Relaxed structures from a DFT study of interstitial Al at the Frank partial of vacancy type in Si (Fd-3m)

They can include metastable forms and reference structures, such as a clean host or a free molecule. Learned potentials proposed many of the starting structures, and made any amorphous part.

The defect in the dipole's cell (AlSi616, charge +1), relaxed in r2SCAN:
617
Lattice="21.269 -20.057 -2.2998 19.0102 20.057 1.6686 0 0 15.3992" pbc="T T T"
Si 34.029 -6.112 -0.559
Si 34.046 -3.725 -0.57
Si 36.262 -2.812 -0.598
Si 31.861 -7.137 -0.522
Si 29.616 -3.433 -0.484
Si 22.967 -13.404 -0.356
Si 23.002 -11.055 -0.361
Si 29.702 -10.648 -0.435
Si 25.232 -10.203 -0.388
Si 25.266 -7.852 -0.386
Si 20.736 -7.298 -0.357
Si 27.456 -6.89 -0.417
Si 20.741 -4.989 -0.357
Si 27.487 -4.535 -0.381
Si 16.358 -4.16 -0.352
Si 22.944 -4.218 -0.365
Si 18.655 -1.135 -0.403
Si 18.395 -17.283 -0.331
Si 20.672 -16.532 -0.34
Si 20.709 -14.183 -0.335
Si 16.162 -13.312 -0.295
Si 16.185 -10.947 -0.291
Si 18.468 -10.337 -0.326
Si 18.495 -8.018 -0.337
Si 14.022 -6.858 -0.294
Si 14.048 -4.527 -0.332
Si 22.841 -1.93 -0.334
Si 24.965 -1.108 -0.302
Si 11.749 -9.677 -0.189
Si 11.729 -7.293 -0.161
Si 7.34 -6.022 -0.082
Si 24.905 1.158 -0.144
Si 7.377 -3.613 -0.04
Si 9.653 -2.873 -0.046
Si 2.786 -0.38 0.047
Si 7.298 0.436 0.137
Si 27.173 1.421 0.117
Si 9.541 -0.349 0.249
Si 30.796 0.297 1.127
Si 32.915 -2.923 1.346
Si 13.217 -1.362 1.264
Si 33.003 -0.47 1.272
Si 39.682 -0.386 1.325
Si 37.441 0.388 1.314
Si 30.741 -6.444 1.429
Si 30.783 -4.049 1.42
Si 15.501 -1.139 1.414
Si 30.594 2.93 1.353
Si 32.86 3.666 1.379
Si 32.896 6.094 1.414
Si 26.347 -13.285 1.544
Si 26.378 -10.914 1.533
Si 28.565 -9.936 1.499
Si 28.607 -7.556 1.498
Si 24.115 -7.158 1.542
Si 26.309 -3.885 1.542
Si 19.654 -1.921 1.536
Si 15.473 1.124 1.506
Si 28.51 7.469 1.531
Si 28.495 9.832 1.542
Si 21.822 -17.295 1.587
Si 24.086 -16.502 1.577
Si 17.291 -14.123 1.622
Si 24.113 -14.142 1.567
Si 19.57 -13.427 1.596
Si 19.604 -11.088 1.594
Si 21.859 -10.327 1.568
Si 15.097 -10.081 1.641
Si 21.887 -7.994 1.564
Si 15.103 -7.736 1.625
Si 17.395 -7.237 1.589
Si 17.426 -4.939 1.575
Si 24.121 -4.828 1.555
Si 19.647 -4.227 1.568
Si 12.972 -3.641 1.591
Si 21.8 -1.149 1.583
Si 21.726 1.151 1.65
Si 17.585 1.942 1.571
Si 23.928 4.202 1.635
Si 26.216 4.611 1.602
Si 19.561 5.003 1.646
Si 26.239 6.948 1.591
Si 21.774 8.049 1.636
Si 21.784 10.369 1.642
Si 24.06 11.008 1.603
Si 24.076 13.367 1.622
Si 12.821 -10.62 1.714
Si 26.115 -1.58 1.66
Si 23.862 1.926 1.74
Si 17.366 4.217 1.664
Si 12.774 4.394 1.736
Si 19.541 7.311 1.663
Si 14.984 7.783 1.712
Si 15.012 10.142 1.721
Si 17.234 11.032 1.686
Si 17.261 13.385 1.691
Si 19.513 14.186 1.665
Si 19.538 16.536 1.677
Si 21.81 17.297 1.664
Si 8.398 -6.945 1.832
Si 10.652 -6.34 1.788
Si 10.663 -3.927 1.835
Si 12.796 6.768 1.755
Si 10.561 10.529 1.786
Si 3.952 -3.536 1.913
Si 6.225 -2.787 1.901
Si 10.689 3.125 1.933
Si 6.208 3.64 1.94
Si 6.219 6.028 1.916
Si 8.405 7.013 1.885
Si 6.169 -0.382 2.036
Si 27.711 0.132 2.048
Si 3.921 0.403 1.991
Si 3.965 2.792 1.951
Si 10.578 0.666 2.231
Si 29.729 -0.706 2.959
Si 12.638 -0.116 3.132
Si 36.308 -0.409 3.233
Si 34.088 0.397 3.205
Si 31.875 -7.139 3.343
Si 34.031 -6.089 3.288
Si 34.045 -3.689 3.274
Si 29.592 -3.194 3.261
Si 36.267 -2.805 3.254
Si 34.001 2.818 3.288
Si 36.268 3.568 3.275
Si 29.599 4.002 3.317
Si 29.705 -10.647 3.415
Si 27.469 -6.836 3.421
Si 27.509 -4.457 3.434
Si 16.495 -1.898 3.364
Si 14.269 1.575 3.433
Si 29.6 6.436 3.382
Si 31.847 7.046 3.353
Si 18.395 -17.284 3.531
Si 20.674 -16.533 3.517
Si 20.709 -14.183 3.518
Si 22.969 -13.399 3.495
Si 23.006 -11.048 3.488
Si 18.464 -10.342 3.523
Si 25.238 -10.186 3.46
Si 18.488 -8.024 3.512
Si 25.276 -7.828 3.457
Si 20.728 -7.306 3.491
Si 20.728 -4.999 3.492
Si 14.042 -4.532 3.517
Si 16.35 -4.164 3.499
Si 22.927 -4.227 3.482
Si 22.768 -1.945 3.527
Si 18.645 -1.139 3.461
Si 18.566 1.159 3.513
Si 27.296 3.712 3.519
Si 25.147 7.817 3.512
Si 25.151 10.159 3.518
Si 27.419 10.737 3.472
Si 16.159 -13.316 3.554
Si 16.181 -10.952 3.559
Si 14.017 -6.864 3.555
Si 24.869 -1.117 3.558
Si 20.702 1.937 3.564
Si 13.981 3.85 3.633
Si 20.644 4.243 3.571
Si 16.167 4.804 3.602
Si 22.851 4.976 3.558
Si 16.155 7.13 3.627
Si 22.869 7.277 3.56
Si 18.376 7.99 3.596
Si 18.388 10.323 3.605
Si 20.636 11.105 3.573
Si 20.661 13.444 3.585
Si 16.12 14.119 3.625
Si 22.934 14.162 3.553
Si 16.138 16.483 3.625
Si 18.391 17.294 3.609
Si 11.747 -9.684 3.654
Si 11.724 -7.298 3.686
Si 24.833 1.15 3.69
Si 11.661 7.449 3.698
Si 11.7 9.831 3.704
Si 13.874 10.847 3.659
Si 13.903 13.221 3.661
Si 7.337 -6.008 3.764
Si 7.377 -3.605 3.808
Si 9.655 -2.871 3.803
Si 9.55 6.288 3.807
Si 2.782 -0.381 3.912
Si 0.526 0.387 3.9
Si 27.102 1.421 3.852
Si 7.35 2.863 3.868
Si 9.54 3.865 3.854
Si 7.3 0.434 3.985
Si 9.544 -0.349 4.095
Si 30.714 0.368 4.908
Si 13.217 -1.36 5.116
Si 32.932 -0.443 5.08
Si 30.712 -6.37 5.239
Si 30.725 -3.929 5.197
Si 32.891 -2.888 5.183
Si 39.645 -0.386 5.195
Si 37.381 0.387 5.193
Si 30.586 2.933 5.207
Si 32.855 3.666 5.222
Si 28.564 -9.923 5.338
Si 28.605 -7.535 5.33
Si 15.499 -1.139 5.272
Si 32.894 6.091 5.262
Si 28.529 7.405 5.32
Si 21.823 -17.294 5.441
Si 24.087 -16.5 5.428
Si 24.113 -14.14 5.418
Si 19.563 -13.432 5.446
Si 26.347 -13.281 5.392
Si 19.601 -11.091 5.443
Si 26.378 -10.907 5.378
Si 21.857 -10.329 5.416
Si 21.885 -7.996 5.411
Si 17.395 -7.236 5.44
Si 24.113 -7.158 5.386
Si 17.423 -4.938 5.426
Si 24.121 -4.829 5.394
Si 19.643 -4.227 5.419
Si 26.31 -3.882 5.37
Si 12.973 -3.639 5.441
Si 19.648 -1.922 5.406
Si 15.47 1.124 5.372
Si 17.581 1.942 5.449
Si 26.218 4.633 5.419
Si 26.239 6.963 5.424
Si 28.504 9.792 5.362
Si 24.052 11.024 5.444
Si 17.281 -14.129 5.473
Si 15.098 -10.077 5.49
Si 15.104 -7.733 5.475
Si 26.075 -1.584 5.481
Si 21.794 -1.15 5.463
Si 21.698 1.15 5.504
Si 17.359 4.216 5.519
Si 23.929 4.202 5.478
Si 19.55 5.005 5.501
Si 19.536 7.312 5.516
Si 21.767 8.053 5.489
Si 21.781 10.373 5.492
Si 17.237 11.031 5.54
Si 17.263 13.385 5.547
Si 24.073 13.378 5.467
Si 19.514 14.187 5.519
Si 19.537 16.537 5.534
Si 21.81 17.296 5.519
Si 12.822 -10.612 5.563
Si 10.653 -6.337 5.635
Si 23.828 1.928 5.585
Si 12.777 4.387 5.586
Si 12.801 6.76 5.606
Si 14.987 7.779 5.565
Si 15.016 10.139 5.576
Si 10.566 10.527 5.645
Si 8.4 -6.942 5.665
Si 10.665 -3.925 5.685
Si 8.406 7.013 5.735
Si 3.956 -3.541 5.766
Si 6.228 -2.789 5.753
Si 27.678 0.128 5.758
Si 3.934 0.404 5.841
Si 3.965 2.793 5.802
Si 10.69 3.121 5.783
Si 6.209 3.642 5.791
Si 6.22 6.03 5.766
Si 6.177 -0.384 5.886
Si 10.573 0.664 6.08
Si 29.672 -0.683 6.734
Si 12.628 -0.12 6.984
Si 31.853 -7.122 7.149
Si 34.012 -6.077 7.133
Si 34.001 -3.673 7.124
Si 29.576 -3.181 7.109
Si 36.233 -2.804 7.11
Si 36.198 -0.409 7.112
Si 33.911 0.392 7.094
Si 33.967 2.819 7.145
Si 36.249 3.559 7.129
Si 16.499 -1.892 7.223
Si 29.586 4.054 7.154
Si 29.595 6.472 7.224
Si 31.847 7.057 7.198
Si 22.966 -13.4 7.345
Si 23.004 -11.049 7.337
Si 29.702 -10.645 7.253
Si 25.236 -10.188 7.307
Si 25.274 -7.829 7.301
Si 20.733 -7.303 7.34
Si 27.468 -6.842 7.261
Si 20.732 -4.995 7.34
Si 27.504 -4.463 7.266
Si 22.935 -4.229 7.328
Si 18.649 -1.134 7.328
Si 14.254 1.573 7.29
Si 27.283 3.774 7.337
Si 25.142 7.854 7.338
Si 27.421 10.741 7.29
Si 18.38 -17.285 7.384
Si 20.664 -16.533 7.368
Si 20.705 -14.183 7.368
Si 16.157 -13.31 7.405
Si 16.182 -10.945 7.409
Si 18.466 -10.339 7.373
Si 18.492 -8.019 7.362
Si 14.024 -6.854 7.405
Si 14.049 -4.523 7.368
Si 16.359 -4.158 7.354
Si 22.808 -1.946 7.394
Si 24.926 -1.121 7.436
Si 18.596 1.165 7.384
Si 20.742 1.941 7.449
Si 20.646 4.246 7.419
Si 22.851 4.979 7.402
Si 22.873 7.281 7.407
Si 18.377 7.989 7.45
Si 25.148 10.185 7.354
Si 20.639 11.105 7.426
Si 20.664 13.443 7.436
Si 22.938 14.157 7.408
Si 11.754 -9.666 7.503
Si 11.731 -7.285 7.536
Si 24.797 1.147 7.534
Si 27.052 1.479 7.52
Si 13.98 3.85 7.488
Si 16.166 4.803 7.458
Si 16.157 7.128 7.48
Si 11.665 7.44 7.546
Si 18.391 10.322 7.457
Si 13.872 10.855 7.508
Si 13.897 13.235 7.51
Si 16.117 14.124 7.478
Si 16.127 16.489 7.483
Si 18.383 17.294 7.466
Si 7.342 -6.023 7.614
Si 11.708 9.82 7.552
Si 7.379 -3.614 7.658
Si 9.655 -2.874 7.653
Si 0.537 0.387 7.74
Si 7.351 2.862 7.717
Si 9.541 3.863 7.702
Si 9.552 6.285 7.655
Si 2.79 -0.382 7.754
Si 7.302 0.433 7.836
Si 9.543 -0.351 7.947
Si 30.378 0.486 8.739
Si 30.692 -4.007 9.04
Si 13.208 -1.362 8.967
Si 32.711 -0.482 9.01
Si 39.655 -0.388 9.019
Si 37.396 0.386 9.007
Si 30.709 -6.419 9.07
Si 32.833 -2.929 9.062
Si 15.489 -1.139 9.123
Si 30.544 3.044 9.073
Si 32.841 3.684 9.077
Si 32.886 6.112 9.117
Si 28.518 7.49 9.139
Si 26.346 -13.287 9.239
Si 26.373 -10.916 9.225
Si 28.561 -9.938 9.182
Si 28.591 -7.559 9.174
Si 24.121 -7.158 9.235
Si 24.128 -4.823 9.24
Si 26.33 -3.896 9.212
Si 15.464 1.124 9.222
Si 26.192 4.729 9.211
Si 26.233 7.037 9.247
Si 28.5 9.848 9.195
Si 21.824 -17.296 9.285
Si 24.088 -16.503 9.274
Si 17.274 -14.127 9.325
Si 24.112 -14.144 9.265
Si 19.558 -13.432 9.296
Si 19.6 -11.089 9.293
Si 21.858 -10.328 9.266
Si 15.115 -10.053 9.341
Si 21.891 -7.992 9.259
Si 15.119 -7.713 9.325
Si 17.411 -7.22 9.291
Si 17.443 -4.924 9.279
Si 19.667 -4.213 9.273
Si 12.972 -3.642 9.293
Si 19.682 -1.908 9.261
Si 26.235 -1.577 9.313
Si 21.837 -1.134 9.322
Si 17.575 1.943 9.299
Si 23.932 4.212 9.321
Si 21.774 8.053 9.34
Si 21.786 10.371 9.343
Si 24.062 11.01 9.305
Si 24.078 13.367 9.323
Si 12.842 -10.577 9.415
Si 27.853 0.239 9.354
Si 21.796 1.169 9.383
Si 17.366 4.219 9.372
Si 12.775 4.388 9.439
Si 19.561 5.006 9.355
Si 19.542 7.312 9.368
Si 14.986 7.781 9.413
Si 15.017 10.139 9.421
Si 17.238 11.031 9.389
Si 17.265 13.384 9.394
Si 19.516 14.185 9.369
Si 19.54 16.534 9.382
Si 21.812 17.294 9.368
Si 8.402 -6.951 9.524
Si 10.653 -6.339 9.488
Si 10.663 -3.927 9.536
Si 23.955 1.936 9.507
Si 12.8 6.76 9.458
Si 10.558 10.537 9.469
Si 3.957 -3.542 9.615
Si 6.23 -2.792 9.602
Si 10.688 3.122 9.634
Si 6.21 3.641 9.638
Si 6.22 6.029 9.612
Si 8.405 7.014 9.578
Si 6.178 -0.386 9.735
Si 3.934 0.403 9.688
Si 3.969 2.792 9.65
Si 10.57 0.665 9.93
Al 29.607 -1.101 10.748
Si 12.625 -0.119 10.835
Si 36.244 -2.81 10.945
Si 36.238 -0.412 10.902
Si 33.974 0.386 10.873
Si 31.85 -7.122 11.005
Si 34.019 -6.101 10.972
Si 34.025 -3.709 10.96
Si 29.457 -3.507 10.993
Si 33.935 2.812 11
Si 36.227 3.559 10.985
Si 29.564 4.287 10.967
Si 29.595 6.629 11.043
Si 29.699 -10.642 11.106
Si 27.42 -6.951 11.119
Si 27.402 -4.622 11.136
Si 16.496 -1.893 11.067
Si 14.25 1.574 11.139
Si 27.28 3.924 11.092
Si 31.866 7.101 11.053
Si 18.388 -17.289 11.222
Si 20.667 -16.538 11.211
Si 20.702 -14.19 11.215
Si 22.96 -13.414 11.193
Si 22.991 -11.068 11.187
Si 18.474 -10.328 11.223
Si 25.218 -10.226 11.159
Si 18.508 -8.006 11.212
Si 25.238 -7.884 11.158
Si 20.753 -7.282 11.191
Si 20.77 -4.968 11.192
Si 14.048 -4.525 11.219
Si 16.358 -4.159 11.201
Si 22.983 -4.189 11.186
Si 22.93 -1.892 11.222
Si 18.645 -1.134 11.167
Si 18.597 1.164 11.222
Si 27.428 1.623 11.173
Si 25.16 7.82 11.218
Si 25.156 10.16 11.223
Si 27.426 10.73 11.157
Si 16.151 -13.304 11.256
Si 16.187 -10.937 11.259
Si 14.024 -6.855 11.256
Si 25.087 -1.072 11.269
Si 20.743 1.94 11.282
Si 13.98 3.851 11.338
Si 20.662 4.246 11.273
Si 16.167 4.806 11.307
Si 22.871 4.981 11.256
Si 16.156 7.132 11.329
Si 22.88 7.281 11.258
Si 18.378 7.99 11.299
Si 18.392 10.323 11.307
Si 13.869 10.853 11.348
Si 20.641 11.104 11.276
Si 13.894 13.229 11.344
Si 20.665 13.442 11.286
Si 16.114 14.12 11.321
Si 22.94 14.155 11.258
Si 16.126 16.485 11.321
Si 18.382 17.293 11.308
Si 11.753 -9.669 11.36
Si 11.729 -7.287 11.389
Si 25.128 1.193 11.403
Si 11.659 7.453 11.391
Si 11.696 9.837 11.39
Si 7.342 -6.023 11.467
Si 7.379 -3.615 11.509
Si 9.654 -2.874 11.504
Si 9.548 6.291 11.503
Si 2.788 -0.382 11.599
Si 0.533 0.385 11.579
Si 7.351 2.863 11.567
Si 9.539 3.867 11.552
Si 7.301 0.434 11.685
Si 9.542 -0.351 11.797
Si 29.26 1.398 12.642
Si 30.773 -0.377 12.718
Si 13.207 -1.362 12.816
Si 33.064 -0.542 12.829
Si 37.397 0.382 12.842
Si 30.725 -4.031 12.922
Si 32.918 -2.972 12.902
Si 39.655 -0.387 12.859
Si 32.785 3.671 12.937
Si 28.563 -9.942 13.044
Si 28.597 -7.564 13.04
Si 30.723 -6.432 12.95
Si 15.488 -1.139 12.968
Si 30.392 3.428 12.987
Si 32.879 6.105 12.967
Si 28.528 7.457 13.045
Si 21.824 -17.296 13.133
Si 24.088 -16.504 13.124
Si 24.112 -14.145 13.115
Si 19.565 -13.428 13.144
Si 26.346 -13.289 13.092
Si 19.604 -11.087 13.143
Si 26.374 -10.919 13.08
Si 21.86 -10.327 13.117
Si 21.892 -7.991 13.115
Si 17.408 -7.225 13.139
Si 24.122 -7.159 13.094
Si 17.442 -4.928 13.124
Si 24.141 -4.824 13.112
Si 19.666 -4.216 13.116
Si 26.343 -3.901 13.106
Si 12.971 -3.642 13.142
Si 19.693 -1.911 13.083
Si 21.852 -1.141 13.13
Si 15.464 1.124 13.066
Si 17.574 1.944 13.136
Si 26.25 4.612 13.129
Si 26.255 6.95 13.134
Si 28.503 9.824 13.071
Si 17.284 -14.123 13.168
Si 15.108 -10.063 13.192
Si 15.115 -7.721 13.175
Si 26.26 -1.575 13.207
Si 21.826 1.16 13.183
Si 17.367 4.22 13.218
Si 23.96 4.207 13.172
Si 19.562 5.006 13.201
Si 19.543 7.313 13.216
Si 21.776 8.051 13.19
Si 21.787 10.37 13.194
Si 17.235 11.032 13.236
Si 24.063 11.008 13.157
Si 17.261 13.384 13.241
Si 24.078 13.366 13.174
Si 19.514 14.185 13.216
Si 19.538 16.535 13.227
Si 21.811 17.294 13.215
Si 12.833 -10.597 13.266
Si 10.652 -6.34 13.339
Si 23.991 1.927 13.274
Si 12.773 4.395 13.286
Si 12.795 6.769 13.304
Si 14.983 7.784 13.261
Si 15.012 10.143 13.268
Si 10.555 10.539 13.321
Si 8.4 -6.953 13.377
Si 10.662 -3.928 13.387
Si 8.403 7.017 13.429
Si 3.955 -3.541 13.463
Si 6.228 -2.791 13.451
Si 3.933 0.404 13.535
Si 3.968 2.792 13.499
Si 10.688 3.125 13.483
Si 6.209 3.642 13.488
Si 6.219 6.03 13.462
Si 6.176 -0.385 13.584
Si 10.569 0.666 13.78
Si 27.964 -0.056 13.95
Si 12.626 -0.118 14.684
Si 29.855 -1.076 14.76
Si 36.31 -0.413 14.783
Si 34.086 0.386 14.766
Si 33.969 2.813 14.83
Si 36.247 3.566 14.816
Si 16.504 -1.894 14.906
Si 31.851 7.076 14.914
Si 18.611 1.164 15.048
Si 14.25 1.577 14.984
Si 29.55 4.232 15.014
Si 29.576 6.586 15.002
Si 27.425 10.727 15.017
Si 20.761 1.937 15.093
Si 27.292 3.722 15.089
Si 20.663 4.242 15.115
Si 22.872 4.973 15.1
Si 22.881 7.274 15.106
Si 25.161 7.808 15.067
Si 18.376 7.991 15.146
Si 25.157 10.152 15.071
Si 20.639 11.104 15.124
Si 20.663 13.443 15.134
Si 22.938 14.156 15.106
Si 13.979 3.854 15.184
Si 16.166 4.807 15.153
Si 16.155 7.133 15.177
Si 11.658 7.454 15.242
Si 11.694 9.838 15.243
Si 18.389 10.323 15.155
Si 13.869 10.853 15.201
Si 13.894 13.228 15.198
Si 16.113 14.121 15.169
Si 16.129 16.486 15.168
Si 18.384 17.293 15.154
Si 0.532 0.386 15.426
Si 7.349 2.864 15.417
Si 9.539 3.868 15.402
Si 9.547 6.292 15.354
